Relaxed structures: amorphous Hf91Al9 oxynitride with 50% N

A learned potential made each cell by melting and quenching, and DFT then relaxed it at 0 K.

A cell of the glass, with its volume free (Al4Hf37N32O32), relaxed in r2SCAN+rVV10:
105
Lattice="10.942 0 0 0 10.942 0 0 0 10.942" pbc="T T T"
N 5.137 6.221 0.013
O 5.503 3.492 0.193
Hf 0.244 8.255 0.228
Hf 4.543 10.802 0.285
N 2.777 3.739 0.661
Hf 9.756 0.214 0.896
Hf 7.034 2.045 0.916
Hf 1.251 5.332 0.976
Hf 9.075 5.156 1.234
N 2.771 0.629 1.258
Hf 4.466 4.935 1.444
N 10.547 6.64 1.429
O 6.683 8.992 1.421
O 3.847 8.942 1.482
O 9.482 9.187 1.492
Hf 1.455 2.336 1.648
O 2.997 6.326 1.707
N 5.53 0.722 1.969
O 1.012 8.756 1.996
O 8.218 0.77 2.228
N 0.178 3.978 2.282
O 10.926 0.855 2.44
N 7.718 3.41 2.545
Al 2.591 8.601 2.68
O 8.437 6.179 2.929
Hf 6.805 10.266 2.913
Hf 9.769 7.836 2.98
Hf 3.821 0.54 3.166
N 5.346 5.441 3.341
O 2.182 1.813 3.51
N 2.544 10.042 3.847
Hf 7.222 4.854 3.944
O 2.452 4.404 4.021
O 2.779 7.47 4.05
O 8.003 8.735 3.97
Hf 0.689 0.019 4.108
Hf 8.481 2.022 4.077
Hf 0.392 4.567 4.194
N 5.216 9.659 4.267
O 10.844 6.506 4.383
O 10.524 9.232 4.484
Hf 3.803 5.822 4.583
N 7.42 0.406 4.744
O 9.558 3.817 4.763
N 4.606 1.664 5.099
Hf 6.439 7.887 5.071
N 10.021 0.935 5.177
Hf 2.766 2.562 5.293
Hf 3.394 8.987 5.397
N 7.188 3.318 5.556
N 7.526 6.183 5.737
Hf 8.884 10.071 5.677
O 1.653 0.852 5.773
Hf 5.775 0.05 5.859
O 1.01 3.519 6.042
N 4.605 7.31 6.099
N 3.957 4.53 6.217
Hf 0.051 7.38 6.208
O 1.6 8.666 6.346
N 6.812 9.158 6.596
Hf 5.455 2.989 6.666
Hf 8.808 4.148 6.666
N 9.37 8.388 6.843
Hf 10.94 1.214 7.027
O 1.538 5.957 6.976
Al 2.254 4.241 7.175
N 3.985 10.123 7.156
O 9.943 5.827 7.272
O 6.277 1.26 7.537
N 3.1 2.51 7.517
Hf 8.054 6.915 7.543
N 9.329 0.024 7.68
Hf 4.382 5.935 7.803
Al 3.091 0.717 7.88
O 9.943 2.844 7.865
Hf 5.362 8.709 8.055
N 1.359 0.043 8.266
O 7.853 4.756 8.286
Hf 1.899 8.979 8.324
N 6.157 6.813 8.547
O 5.253 4.068 8.555
O 3.509 7.615 8.629
Al 9.654 9.308 8.55
O 2.662 4.784 8.838
N 0.12 8.005 8.773
Hf 0.69 5.933 8.946
Hf 7.586 0.297 8.969
N 7.83 9.179 9.3
N 3.517 1.035 9.704
Hf 3.733 3.096 9.737
Hf 9.832 2.917 9.908
Hf 6.685 4.995 9.962
O 5.037 9.065 10.075
O 6.11 0.796 10.322
N 10.753 4.692 10.333
O 10.588 10.076 10.298
Hf 1.625 0.315 10.369
O 2.213 9.286 10.377
N 8.57 1.252 10.506
N 1.673 6.771 10.498
Hf 6.857 7.982 10.721
O 8.135 3.696 10.845
N 0.283 1.766 10.913
N 7.994 6.328 10.883
Hf 3.546 7.6 10.919

A cell of the glass, with its volume free (Al3Hf36N31O30), relaxed in r2SCAN+rVV10:
100
Lattice="10.8577 0 0 0 10.8577 0 0 0 10.8577" pbc="T T T"
Hf 1.031 0.797 0.303
Hf 3.495 2.645 0.287
Hf 1.637 7.843 0.39
O 1.364 2.819 0.491
Hf 9.499 9.717 0.53
Hf 6.287 0.746 0.696
Hf 8.415 5.852 0.94
N 3.804 7.228 0.869
O 3.538 4.589 0.999
O 0.904 9.633 1.188
N 10.196 0.827 1.338
N 2.809 0.726 1.474
N 9.98 4.393 1.473
N 5.024 2.304 1.629
Hf 4.97 8.735 1.754
O 6.891 5.192 2.005
N 1.419 6.842 2.137
Hf 9.652 2.429 2.301
N 7.686 1.931 2.442
Hf 3.262 5.807 2.458
O 8.754 9.63 2.478
N 5.879 10.638 2.546
N 8.998 6.769 2.635
Hf 6.23 3.418 2.749
Hf 10.855 5.691 2.945
Hf 1.865 10.184 2.896
Hf 4.252 0.972 3.115
N 3.565 9.199 3.179
O 5.926 7.835 3.293
O 1.785 4.475 3.408
Hf 7.607 0.064 3.696
O 4.937 5.25 3.692
Hf 7.111 6.307 3.887
Hf 9.702 8.404 3.905
O 4.954 2.593 4.168
O 0.486 9.62 4.16
O 2.227 0.841 4.311
N 10.219 2.028 4.301
O 9.999 4.511 4.627
O 0.201 6.996 4.567
O 7.132 4.271 4.696
Hf 4.678 8.817 4.925
Hf 0.984 3.566 4.984
O 4.508 0.141 5.107
O 7.289 1.481 5.229
N 8.514 7.175 5.172
N 9.04 9.988 5.192
O 6.488 9.827 5.268
Hf 10.703 0.325 5.395
Hf 5.194 4.025 5.578
Hf 8.722 2.875 5.673
O 3.515 4.956 5.896
O 5.965 7.318 5.879
Hf 10.114 6.085 6.123
N 3.195 8.073 6.154
Hf 3.055 0.807 6.332
N 1.09 5.152 6.349
Al 2.495 6.396 6.347
Hf 7.775 8.705 6.35
N 1.739 2.406 6.532
Hf 6.107 0.656 6.735
N 9.782 1.507 6.932
N 4.542 2.377 6.934
O 8.976 4.523 6.969
O 1.239 10.698 6.99
O 5.934 4.848 7.373
Al 6.08 6.594 7.524
O 10.432 7.746 7.46
Hf 2.641 3.994 7.62
N 4.391 10.305 7.664
N 7.39 10.222 7.846
N 7.308 2.219 7.906
Al 3.698 8.465 7.896
O 2.86 6.101 8.092
N 7.576 7.47 8.077
Hf 0.511 1.755 8.203
Hf 0.682 9.231 8.502
Hf 8.609 0.752 8.739
O 0.971 3.676 8.734
O 4.981 7.409 8.738
Hf 5.528 3.095 8.768
Hf 8.419 3.893 8.807
Hf 9.278 7.211 9.195
N 2.525 8.903 9.344
N 10.641 0.031 9.407
O 2.303 1.226 9.431
N 3.764 3.964 9.408
O 9.71 2.568 9.553
Hf 6.82 8.99 9.568
Hf 3.865 10.698 9.593
N 9.46 5.372 9.869
N 5.039 1.525 10.01
O 6.837 4.183 9.965
Hf 3.652 5.936 9.973
N 10.713 8.296 10.184
O 1.623 5.934 10.355
Hf 0.334 4.384 10.532
N 7.9 10.719 10.51
N 8.068 7.864 10.82
N 5.303 9.756 10.792

A cell of the glass, with its volume free (Al4Hf35N30O31), relaxed in r2SCAN+rVV10:
100
Lattice="10.7929 0 0 0 10.7929 0 0 0 10.7929" pbc="T T T"
Hf 3.787 7.399 0.149
O 0.007 8.578 0.145
N 2.726 9.185 0.337
O 0.28 0.694 0.467
Hf 9.716 3.952 0.726
Hf 6.768 1.144 0.778
O 8.711 2.015 0.756
Hf 1.916 5.066 0.816
N 4.186 1.372 0.949
Hf 2.024 1.894 0.875
Hf 9.583 7.128 0.901
O 6.034 10.096 0.948
Hf 6.605 6.626 1.119
Hf 4.964 3.916 1.183
O 8.21 5.322 1.186
N 0.766 3.387 1.361
N 5.178 8.049 1.551
Hf 4.045 10.233 1.692
N 2.624 6.749 1.865
Hf 1.364 8.464 1.961
Hf 9.488 0.565 2.217
O 6.414 2.734 2.239
N 3.306 4.221 2.307
O 8.08 7.882 2.296
N 7.573 0.305 2.631
N 5.833 5.355 2.567
N 10.618 6.943 2.731
N 10.53 9.715 2.812
N 9.567 3.982 2.896
Hf 6.543 9.125 2.961
N 2.465 9.859 2.99
O 1.776 1.753 3.074
Hf 7.584 4.344 3.131
Al 0.271 2.907 3.237
Hf 4.188 6.248 3.454
N 5.08 10.571 3.517
Hf 6.304 1.384 4.049
N 10.091 1.442 3.999
Hf 2.984 3.37 4.079
Hf 9.611 8.362 4.057
Hf 0.976 0.03 4.192
Hf 10.33 5.419 4.202
N 5.205 7.933 4.355
O 8.204 5.774 4.47
N 1.018 4.019 4.566
O 7.772 8.88 4.707
O 4.646 2.33 4.797
O 7.574 3.159 4.774
Hf 3.788 9.473 4.763
N 3.988 4.942 5.019
O 2.232 8.16 5.022
O 2.525 0.252 5.501
O 10.397 7.041 5.468
O 10.699 9.612 5.519
N 7.308 0.745 5.703
Hf 9.041 1.929 5.851
Hf 6.42 8.319 6.062
Hf 7.74 4.877 6.302
Al 0.754 3.584 6.424
O 2.505 2.973 6.538
Hf 4.515 3.595 6.506
N 9.621 4.041 6.455
Hf 0.976 8.159 6.556
N 4.853 9.61 6.649
O 6.392 6.473 6.704
O 0.282 1.765 6.777
N 6.44 3.514 7.204
Hf 2.193 1.027 7.316
Hf 6.268 0.356 7.378
O 2.66 7.205 7.416
O 4.326 1.572 7.605
O 1.104 4.855 7.728
Al 3.671 8.667 7.816
N 7.356 9.331 7.934
N 2.072 9.663 7.915
O 8.183 1.493 8.13
O 4.176 4.952 8.065
O 10.296 7.417 8.107
Al 2.578 5.683 8.246
N 7.94 5.336 8.491
Hf 10.043 5.24 8.651
Hf 5.827 6.039 8.693
O 10.348 10.363 8.792
Hf 7.541 3.319 8.894
Hf 9.085 8.777 8.93
N 4.872 7.942 9.082
O 5.729 0.412 9.481
N 2.254 1.151 9.53
N 9.617 3.312 9.478
Hf 9.577 1.196 9.717
Hf 4.206 1.871 9.664
Hf 1.37 10.018 9.815
O 2.505 6.097 9.948
Hf 6.372 9.193 9.904
O 6.117 2.878 10.317
N 7.855 7.781 10.346
O 8.185 10.666 10.409
O 3.17 3.509 10.604
N 5.325 5.611 10.665
N 10.627 5.625 10.666

A cell of the glass, with its volume free (Al3Hf36N31O30), relaxed in r2SCAN+rVV10:
100
Lattice="10.7203 0 0 0 10.7203 0 0 0 10.7203" pbc="T T T"
N 0.789 3.547 0.162
N 9.531 6.394 0.222
N 3.466 3.301 0.266
N 9.369 9.46 0.588
O 5.464 0.25 0.743
Hf 5.335 4.435 0.712
Hf 7.462 10.3 0.823
Hf 1.955 1.931 0.993
Hf 9.799 4.457 0.968
O 4.149 8.778 0.975
Al 10.129 0.42 1.142
Hf 0.16 7.75 1.293
Hf 7.581 6.506 1.545
O 8.658 1.408 1.556
N 1.676 6.202 1.587
Hf 3.676 7.009 1.788
O 6.747 8.458 1.816
N 5.479 5.956 2.231
N 8.114 4.706 2.404
N 0.653 0.98 2.46
Hf 4.84 10.084 2.456
N 3.425 0.822 2.612
O 5.709 3.143 2.674
O 9.179 7.685 2.769
O 10.601 4.26 2.877
O 0.727 8.951 2.906
N 6.897 0.067 3.014
O 2.321 3.424 3.12
Hf 7.633 1.975 3.213
O 3.233 8.89 3.223
Hf 4.052 2.456 3.6
Hf 7.304 8.774 3.749
Hf 1.911 10.505 3.677
Hf 1.577 5.26 3.801
O 3.222 6.399 3.781
Hf 0.286 2.437 3.979
Hf 6.021 5.119 3.994
Hf 9.037 5.171 4.273
N 7.407 6.632 4.367
Hf 10.278 8.267 4.417
O 5.43 9.203 4.507
N 9.187 1.554 4.558
N 0.13 6.423 4.813
N 7.435 3.645 4.988
Hf 3.741 7.963 4.993
N 1.845 1.536 5.063
O 4.64 4.127 5.169
N 10.483 3.953 5.347
N 4.716 1.607 5.387
N 8.531 8.863 5.38
O 0.322 9.967 5.381
O 5.191 6.596 5.495
O 3.131 9.95 5.708
N 2.2 4.675 5.925
Hf 9.057 0.058 5.997
Hf 5.001 10.533 6.277
Hf 2.915 2.857 6.358
Hf 6.05 2.904 6.427
Hf 7.167 7.133 6.436
O 7.158 0.767 6.518
Hf 9.118 3.068 6.508
O 8.624 5.621 6.607
N 2.716 7.263 6.577
Hf 1.314 0.398 6.798
Hf 0.467 5.51 6.809
Hf 3.926 5.57 6.873
O 6.197 8.902 7.019
N 10.201 1.343 7.283
N 4.425 3.534 7.692
O 5.823 6.062 7.779
N 7.486 3.33 7.93
O 0.057 7.279 7.964
O 9.028 9.67 8.027
N 2.103 2.022 8.064
N 10.215 4.202 8.109
O 1.842 9.837 8.231
N 5.033 0.45 8.322
Hf 7.118 10.244 8.378
O 7.98 7.163 8.533
Hf 2.057 7.745 8.457
O 2.198 5.645 8.625
Hf 8.361 5.094 8.747
Hf 0.285 2.486 9.002
O 4 8.156 9.041
Hf 4.129 2.219 9.243
Hf 9.567 8.24 9.365
Hf 5.769 7.046 9.515
Al 7.463 2.513 9.592
O 7.734 0.814 9.8
N 6.521 9.045 9.911
Al 1.423 10.258 9.912
Hf 4.534 9.873 9.988
O 5.881 2.829 10.211
O 8.757 3.498 10.261
N 0.988 8.483 10.272
O 2.949 0.47 10.407
N 0.421 0.938 10.431
N 6.871 5.598 10.496
Hf 2.289 4.992 10.581
N 4.139 6.015 10.692
